Relaxed structures: I-42d CuGaTe2(110) on Immm CsS(011)

3 cells of CuGaTe2(110) on 5 of CsS(011), with [001] along [01-1]; the film is strained by +0.8% and −3.8% in the plane and +1.8% along its normal. The learned potential PET-MAD placed the film on the substrate, for up to three pairs of terminations. DFT then relaxed up to 6 Å on each side of the interface, with the rest of the substrate held and the rest of the film rigid, and the same atoms of each slab alone.

The interface (40 Cs, 33 Cu, 33 Ga, 40 S and 66 Te atoms), relaxed in r2SCAN+rVV10:
212
Lattice="0 11.5195 0 -12.8294 -5.7597 0 0 0 57.6" pbc="T T F"
Cs -7.702 -3.21 6.706
Cs -10.268 2.55 6.706
Cs -5.136 2.55 6.706
Cs -0.004 2.55 6.706
Cs -2.57 8.31 6.706
S -7.705 0.301 7.208
S -2.573 0.301 7.208
S -10.271 6.061 7.208
S -5.139 6.061 7.208
S -0.007 6.061 7.208
S -10.27 -4.126 8.854
S -7.705 1.634 8.854
S -2.573 1.634 8.854
S -5.139 7.394 8.854
S -0.007 7.394 8.854
Cs -10.271 -0.65 9.357
Cs -5.139 -0.65 9.357
Cs -7.705 5.11 9.357
Cs -2.573 5.11 9.357
Cs -0.007 10.87 9.357
Cs -10.264 -4.29 12.352
Cs -7.698 1.47 12.352
Cs -2.566 1.47 12.352
Cs -5.132 7.229 12.352
Cs 0 7.229 12.352
S -10.264 -0.814 12.871
S -5.132 -0.815 12.871
S -7.698 4.945 12.871
S -2.566 4.945 12.871
S 0 10.705 12.871
S -10.264 0.526 14.496
S -5.132 0.525 14.496
S 0 0.525 14.496
S -7.698 6.285 14.496
S -2.566 6.285 14.496
Cs -7.698 -1.759 15.015
Cs -10.264 4.001 15.015
Cs -5.132 4.001 15.015
Cs 0 4.001 15.015
Cs -2.566 9.761 15.015
Cs -10.264 0.375 18.007
Cs -5.132 0.375 18.007
Cs 0 0.375 18.007
Cs -7.698 6.135 18.007
Cs -2.566 6.135 18.007
S -7.698 -1.909 18.526
S -10.264 3.851 18.526
S -5.132 3.851 18.526
S 0 3.851 18.526
S -2.566 9.611 18.526
S -7.698 -0.569 20.15
S -2.566 -0.569 20.15
S -10.264 5.191 20.15
S -5.132 5.191 20.15
S 0 5.191 20.15
Cs -10.264 -2.853 20.67
Cs -7.698 2.907 20.67
Cs -2.566 2.907 20.67
Cs -5.132 8.667 20.67
Cs 0 8.667 20.67
Cs -12.811 -0.662 23.507
Cs -2.705 -0.696 23.687
Cs -5.289 4.935 23.761
Cs -10.16 5.069 23.778
Cs -7.59 -0.825 23.851
S -2.639 2.727 24.025
S -0.03 8.673 23.981
S -10.239 -3 24.112
S -5 8.293 24.605
S -7.81 2.528 24.681
S -2.527 4.242 25.483
S -10.358 -1.546 25.639
S -0.046 10.037 25.586
S -5.171 -1.959 26.274
Cs -0.063 1.994 26.348
S -7.61 3.82 26.314
Cs -10.672 1.893 26.388
Cs -2.208 7.629 26.359
Cs -4.665 2.016 26.72
Cs -8.088 7.783 26.744
Te -10.627 5.295 28.582
Ga -4.522 -1.874 28.672
Te -2.13 -0.545 28.722
Ga -8.425 3.893 28.653
Te -6.622 -0.349 28.762
Te -2.085 4.971 28.78
Te -6.17 5.293 28.84
Te -10.674 -0.743 28.978
Cu -12.711 4.128 29.33
Cu -8.451 -1.708 29.687
Cu -4.171 4.017 29.669
Ga -0.051 4.016 29.839
Te -8.476 2.367 30.935
Cu -10.644 6.239 30.937
Cu -2.149 6.434 30.91
Te -4.167 8.074 30.896
Te -0.058 7.974 30.968
Te -8.603 -3.7 31.132
Ga -2.197 0.64 31.062
Cu -6.578 0.684 31.072
Ga -10.615 0.859 31.061
Ga -6.293 6.564 31.11
Te -4.396 2.069 31.158
Te -12.735 -3.81 31.292
Te -2.088 5.105 33.135
Cu -12.816 -2.118 33.22
Ga -8.58 -2.147 33.246
Te -6.389 -0.723 33.173
Cu -8.493 3.611 33.197
Te -10.631 5.004 33.186
Cu -4.288 9.332 33.157
Ga -0.009 9.347 33.214
Te -2.197 -0.743 33.294
Te -10.727 -0.642 33.251
Ga -4.245 3.622 33.255
Te -6.41 5.078 33.274
Te -8.587 2.175 35.331
Te -0.034 2.175 35.331
Te -4.311 7.935 35.331
Te -8.498 -3.583 35.421
Cu -10.681 0.725 35.379
Ga -6.404 0.725 35.379
Cu -2.128 0.725 35.379
Te -12.774 2.176 35.421
Te -4.221 2.176 35.421
Ga -10.68 6.485 35.379
Cu -6.405 6.484 35.379
Ga -2.127 6.485 35.379
Ga -12.817 -2.155 37.536
Cu -8.543 -2.156 37.536
Te -10.634 -0.703 37.493
Te -2.082 -0.703 37.493
Cu -12.819 3.604 37.536
Ga -8.541 3.605 37.536
Cu -4.266 3.603 37.536
Te -6.358 5.056 37.493
Ga -4.264 9.365 37.536
Te -6.448 -0.705 37.584
Te -10.725 5.055 37.584
Te -2.172 5.055 37.584
Te -12.774 -3.583 39.742
Te -8.587 -3.585 39.652
Ga -10.68 0.725 39.7
Cu -6.405 0.725 39.7
Ga -2.127 0.725 39.7
Te -8.498 2.176 39.742
Te -4.311 2.175 39.652
Cu -10.681 6.485 39.7
Ga -6.404 6.485 39.7
Cu -2.128 6.485 39.7
Te -4.221 7.936 39.742
Te -0.034 7.935 39.652
Te -6.358 -0.703 41.814
Te -10.634 5.056 41.814
Te -2.082 5.056 41.814
Cu -12.819 -2.156 41.856
Ga -8.541 -2.155 41.857
Te -10.725 -0.705 41.905
Te -2.172 -0.705 41.905
Ga -12.817 3.605 41.857
Cu -8.543 3.604 41.856
Ga -4.264 3.605 41.857
Te -6.448 5.055 41.905
Cu -4.266 9.363 41.856
Cu -10.681 0.725 44.02
Ga -6.404 0.725 44.02
Cu -2.128 0.725 44.02
Te -8.587 2.175 43.972
Te -0.034 2.175 43.972
Ga -10.68 6.485 44.02
Cu -6.405 6.484 44.02
Ga -2.127 6.485 44.02
Te -4.311 7.935 43.972
Te -8.498 -3.583 44.062
Te -12.774 2.176 44.062
Te -4.221 2.176 44.062
Te -10.637 -0.676 46.138
Te -2.084 -0.676 46.138
Te -6.361 5.084 46.138
Ga -12.797 -2.161 46.17
Cu -8.547 -2.139 46.163
Cu -12.824 3.621 46.163
Ga -8.521 3.599 46.17
Cu -4.271 3.62 46.163
Ga -4.245 9.358 46.17
Te -6.431 -0.705 46.252
Te -10.708 5.055 46.252
Te -2.155 5.055 46.252
Te -12.744 -3.604 48.35
Te -8.667 -3.604 48.257
Ga -10.71 0.791 48.34
Ga -2.157 0.791 48.34
Te -8.467 2.156 48.35
Te -4.391 2.156 48.257
Ga -6.433 6.55 48.34
Te -4.191 7.916 48.35
Te -0.115 7.916 48.257
Cu -6.437 0.518 48.541
Cu -10.713 6.277 48.541
Cu -2.16 6.277 48.541
Ga -8.418 -1.628 49.929
Cu -4.356 -1.633 49.888
Ga -12.695 4.131 49.929
Cu -8.632 4.126 49.888
Ga -4.142 4.131 49.929
Cu -0.079 4.126 49.888
Te -10.697 -0.536 50.59
Te -2.144 -0.536 50.59
Te -6.42 5.223 50.59
Te -6.365 -0.537 50.89
Te -10.642 5.223 50.89
Te -2.089 5.223 50.89

The strained slab of I-42d CuGaTe2(110) alone (33 Cu, 33 Ga and 66 Te atoms), relaxed in r2SCAN+rVV10:
132
Lattice="0 11.5195 0 -12.8294 -5.7597 0 0 0 35.84" pbc="T T F"
Te -6.459 -0.559 6.75
Te -10.735 5.201 6.75
Te -2.183 5.201 6.751
Te -10.661 -0.551 7.03
Te -2.109 -0.551 7.029
Te -6.385 5.208 7.029
Cu -8.469 -1.654 7.72
Ga -4.392 -1.638 7.692
Cu -12.745 4.105 7.72
Ga -8.669 4.122 7.692
Cu -4.193 4.105 7.719
Ga -0.116 4.122 7.692
Cu -6.367 0.534 9.073
Cu -10.643 6.294 9.073
Cu -2.09 6.295 9.074
Te -8.612 -3.605 9.272
Ga -10.645 0.786 9.28
Ga -2.092 0.786 9.28
Te -4.336 2.155 9.272
Ga -6.368 6.546 9.28
Te -0.059 7.915 9.272
Te -12.683 -3.604 9.361
Te -8.406 2.156 9.361
Te -4.13 7.916 9.361
Te -6.371 -0.705 11.361
Te -10.647 5.055 11.361
Te -2.095 5.055 11.361
Ga -8.56 -2.156 11.453
Cu -12.809 -2.14 11.453
Te -10.722 -0.676 11.481
Te -2.169 -0.676 11.481
Cu -8.532 3.62 11.453
Ga -4.283 3.604 11.453
Te -6.445 5.084 11.481
Cu -4.256 9.38 11.453
Ga -0.007 9.364 11.453
Te -8.496 -3.585 13.642
Cu -10.68 0.723 13.6
Ga -6.402 0.724 13.6
Cu -2.127 0.723 13.6
Te -12.773 2.175 13.642
Te -8.586 2.174 13.552
Te -4.22 2.175 13.642
Te -0.033 2.174 13.552
Ga -10.679 6.483 13.6
Cu -6.404 6.483 13.6
Ga -2.126 6.483 13.6
Te -4.31 7.933 13.552
Te -10.633 -0.705 15.714
Te -2.08 -0.705 15.714
Te -6.357 5.055 15.714
Ga -12.816 -2.156 15.757
Cu -8.541 -2.158 15.756
Te -6.447 -0.706 15.805
Cu -12.818 3.602 15.756
Ga -8.54 3.604 15.757
Cu -4.265 3.602 15.756
Te -10.724 5.054 15.805
Te -2.171 5.054 15.805
Ga -4.263 9.364 15.757
Te -8.586 -3.586 17.872
Ga -10.679 0.724 17.92
Cu -6.404 0.723 17.921
Ga -2.126 0.724 17.92
Te -4.31 2.174 17.872
Cu -10.68 6.483 17.921
Ga -6.402 6.483 17.92
Cu -2.127 6.483 17.921
Te -0.033 7.933 17.872
Te -12.773 -3.585 17.963
Te -8.496 2.175 17.963
Te -4.22 7.935 17.963
Te -6.357 -0.705 20.034
Te -10.633 5.055 20.034
Te -2.08 5.055 20.034
Cu -12.818 -2.158 20.077
Ga -8.54 -2.156 20.077
Te -10.724 -0.706 20.125
Te -2.171 -0.706 20.125
Ga -12.816 3.604 20.077
Cu -8.541 3.602 20.077
Ga -4.263 3.604 20.077
Te -6.447 5.054 20.125
Cu -4.265 9.362 20.077
Cu -10.68 0.723 22.241
Ga -6.402 0.724 22.241
Cu -2.127 0.723 22.241
Te -8.586 2.174 22.193
Te -0.033 2.174 22.193
Ga -10.679 6.483 22.241
Cu -6.404 6.483 22.241
Ga -2.126 6.483 22.241
Te -4.31 7.933 22.193
Te -8.496 -3.585 22.283
Te -12.773 2.175 22.283
Te -4.22 2.175 22.283
Ga -12.796 -2.163 24.391
Cu -8.546 -2.141 24.384
Te -10.636 -0.677 24.359
Te -2.083 -0.677 24.359
Cu -12.822 3.619 24.384
Ga -8.52 3.597 24.391
Cu -4.269 3.619 24.384
Te -6.359 5.082 24.359
Ga -4.243 9.357 24.391
Te -6.43 -0.707 24.473
Te -10.706 5.053 24.473
Te -2.153 5.053 24.473
Te -8.666 -3.605 26.477
Te -4.39 2.154 26.477
Te -0.113 7.914 26.477
Te -12.743 -3.606 26.57
Ga -10.709 0.789 26.56
Ga -2.156 0.789 26.56
Te -8.466 2.154 26.57
Ga -6.432 6.549 26.56
Te -4.19 7.914 26.57
Cu -6.436 0.516 26.762
Cu -10.712 6.276 26.762
Cu -2.159 6.276 26.762
Ga -8.417 -1.63 28.15
Cu -4.355 -1.635 28.109
Ga -12.694 4.13 28.15
Cu -8.631 4.125 28.109
Ga -4.141 4.13 28.15
Cu -0.078 4.125 28.109
Te -10.696 -0.538 28.811
Te -2.143 -0.538 28.811
Te -6.419 5.222 28.811
Te -6.364 -0.538 29.111
Te -10.64 5.221 29.111
Te -2.088 5.221 29.111
